Relaxed crystal structures

ScTaB4 (Immm), relaxed in r2SCAN+rVV10:
{"group": "Immm", "cell": {"a": 3.089, "b": 5.349, "c": 6.77}, "sites": [["Sc", "2a", 0, 0, 0], ["Ta", "2c", 0.5, 0.5, 0], ["B", "8l", 0, 0.3343, 0.2514]]}

Sc2Ta3Ge4 (P21/c), relaxed in r2SCAN+rVV10:
{"group": "P2_1/c", "cell": {"a": 6.969, "b": 6.967, "c": 6.801, "beta": 109.69}, "sites": [["Sc", "4e", 0.3156, 0.171, 0.445], ["Ta", "2a", 0, 0, 0], ["Ta", "4e", 0.2466, 0.6793, 0.2557], ["Ge", "4e", 0.0195, 0.1326, 0.636], ["Ge", "4e", 0.4194, 0.5296, 0.6505]]}

Sc2TaRu5Si2 (P4/mbm), relaxed in r2SCAN+rVV10:
{"group": "P4/mbm", "cell": {"a": 9.771, "c": 3.173}, "sites": [["Sc", "4g", 0.1727, 0.6727, 0], ["Ta", "2a", 0, 0, 0], ["Ru", "2c", 0, 0.5, 0.5], ["Ru", "8j", 0.0689, 0.2071, 0.5], ["Si", "4g", 0.373, 0.873, 0]]}
